Relaxed structures from a DFT study of an interstitial O2 molecule in amorphous In-Ga oxide (In:Ga = 1:2)

They can include metastable forms and reference structures, such as a clean host or a free molecule. Learned potentials proposed many of the starting structures, and made any amorphous part.

A periodic cell (Ga48In24O110, charge -2), relaxed in HSE06:
182
Lattice="13.1812 0 0 0 13.1812 0 0 0 13.1812" pbc="T T T"
O 5.89 10.77 0.019
Ga 8.217 0.627 0.24
In 1.296 8.669 0.219
O 8.034 8.653 0.22
In 3.729 10.852 0.223
O 1.551 1.889 0.484
O 2.883 4.504 0.472
O 7.887 5.303 0.672
Ga 9.692 8.806 0.92
O 8.533 12.12 0.871
Ga 4.827 0.614 1.032
In 11.803 6.596 1.026
O 5.276 7.266 0.953
O 8.689 2.196 1.075
In 6.958 3.454 1.137
O 3.269 12.754 1.059
O 1.698 10.531 1.416
Ga 10.498 11.824 1.427
Ga 6.894 11.422 1.454
In 7.302 7.107 1.575
O 4.641 2.321 1.703
Ga 0.771 12.104 1.653
In 10.721 2.181 1.893
O 9.534 7.282 1.935
O 12.312 11.329 2.02
O 2.231 8.029 2.082
Ga 2.424 4.814 2.22
O 12.596 8.087 2.233
O 10.072 10.114 2.157
Ga 1.23 2.013 2.271
O 12.736 2.833 2.322
O 4.208 10.087 2.281
O 5.704 12.622 2.293
O 0.692 5.561 2.418
O 10.428 0.16 2.455
O 11.112 5.186 2.512
O 7.263 10.131 2.607
In 4.353 7.753 2.786
O 1.096 0.276 2.908
Ga 12.17 9.773 3
O 2.338 3.185 3.138
O 6.543 3.524 3.134
Ga 2.412 9.923 3.134
Ga 12.628 4.426 3.24
Ga 0.921 7.433 3.228
O 3.536 5.787 3.295
O 6.349 7.62 3.323
Ga 4.707 11.476 3.413
Ga 9.936 6.288 3.471
In 4.633 2.716 3.711
Ga 8.71 10.164 3.654
O 10.357 2.314 3.937
O 0.696 9.552 3.905
O 8.308 5.752 3.995
O 2.927 11.636 4.031
Ga 9.631 0.45 4.165
O 7.931 1.179 4.205
O 3.404 8.837 4.377
In 7.94 3.535 4.619
O 8.778 8.55 4.568
O 11.268 9.969 4.573
O 8.913 11.756 4.555
Ga 1.74 12.927 4.609
O 10.967 6.993 4.776
Ga 7.334 7.173 4.797
O 5.896 11.519 4.801
O 5.076 0.959 4.907
O 1.185 6.721 4.872
Ga 6.737 0.061 4.965
O 12.369 4.404 5.05
In 3.042 5.46 5.329
O 4.168 3.675 5.428
O 5.836 5.926 5.376
O 0.291 12.214 5.449
Ga 11.187 2.979 5.557
Ga 10.431 8.615 5.611
O 2.379 1.07 5.709
O 12.699 1.79 5.696
O 9.536 3.9 5.824
O 6.617 4.816 5.839
O 10.369 0.28 5.916
In 12.599 6.359 5.901
In 13.027 10.184 5.881
Ga 3.13 8.739 6.162
Ga 12.176 0.036 6.327
Ga 4.032 0.835 6.526
O 3.641 7.015 6.58
O 6.945 7.782 6.563
O 12.113 8.418 6.553
O 7.257 2.721 6.723
O 1.808 4.469 6.696
In 9.359 11.73 6.686
O 7.298 12.762 6.733
In 1.104 2.512 6.822
Ga 5.49 3.59 6.807
O 1.644 9.595 6.806
In 5.69 11.116 6.809
O 9.468 9.635 6.925
Ga 5.423 6.723 7.178
O 4.493 9.482 7.203
O 11.641 11.39 7.155
Ga 8.932 3.294 7.494
O 4.322 12.471 7.5
O 4.901 2.014 7.597
O 10.887 2.878 7.566
Ga 8.049 8.763 7.686
O 5.039 5.007 7.922
O 13.175 6.43 7.877
O 10.421 7.109 7.993
O 12.296 0.629 8.106
O 7.203 10.398 8.106
In 6.833 1.156 8.214
Ga 1.21 5.156 8.314
Ga 12.052 7.862 8.428
O 2.022 1.578 8.471
O 8.876 1.681 8.523
O 0.253 3.588 8.599
Ga 10.547 0.994 8.705
O 8.511 4.635 8.741
Ga 1.463 9.901 8.651
O 12.835 9.6 8.887
O 1.799 11.706 8.913
O 5.311 7.4 9.013
Ga 4.368 8.982 9.029
Ga 11.6 11.076 9.021
O 10.003 12.351 9.039
Ga 11.705 3.544 9.051
O 8.121 7.689 9.12
Ga 9.507 6.194 9.258
In 0.673 0.192 9.369
O 2.658 8.909 9.517
O 2.244 5.621 9.681
Ga 6.771 11.194 9.717
In 3.694 12.118 9.66
O 6.567 2.558 9.844
O 10.975 4.981 9.845
In 4.339 5.331 9.85
O 5.048 10.529 9.848
O 6.622 12.979 9.83
O 4.137 0.89 10.034
Ga 2.823 2.135 10.054
O 11.218 2.067 10.207
Ga 7.534 4.015 10.215
Ga 6.931 7.069 10.335
O 12.048 7.561 10.336
O 10.677 10.15 10.427
O 12.473 12.171 10.384
O 6.327 5.357 10.556
O 3.403 3.595 11.017
O 8.74 6.373 11.043
O 1.39 1.267 11.086
O 7.881 10.669 11.085
In 9.616 11.862 11.123
In 5.759 1.341 11.266
In 12.178 5.783 11.298
Ga 11.699 8.979 11.406
O 6.047 8.244 11.502
Ga 10.032 2.228 11.632
O 8.803 3.606 11.594
O 0.304 4.215 11.599
O 3.819 6.314 11.648
O 3.026 11.967 11.707
O 9.085 0.64 11.77
In 2.025 5.355 11.849
Ga 12.694 11.603 12.121
O 0.011 9.828 12.157
Ga 6.975 9.62 12.292
In 0.049 2.342 12.358
Ga 9.084 5.28 12.456
Ga 4.548 7.673 12.529
Ga 2.375 0.305 12.633
O 3.959 1.399 12.573
O 5.839 3.338 12.625
O 3.248 8.955 12.708
O 10.876 5.355 12.849
O 0.459 6.773 12.789
O 10.942 11.734 12.792
O 11.289 2.186 13.014
Ga 4.043 3.208 13.003
O 11.013 8.294 12.98
O 6.414 0.562 13.104
O 0.551 12.738 13.109
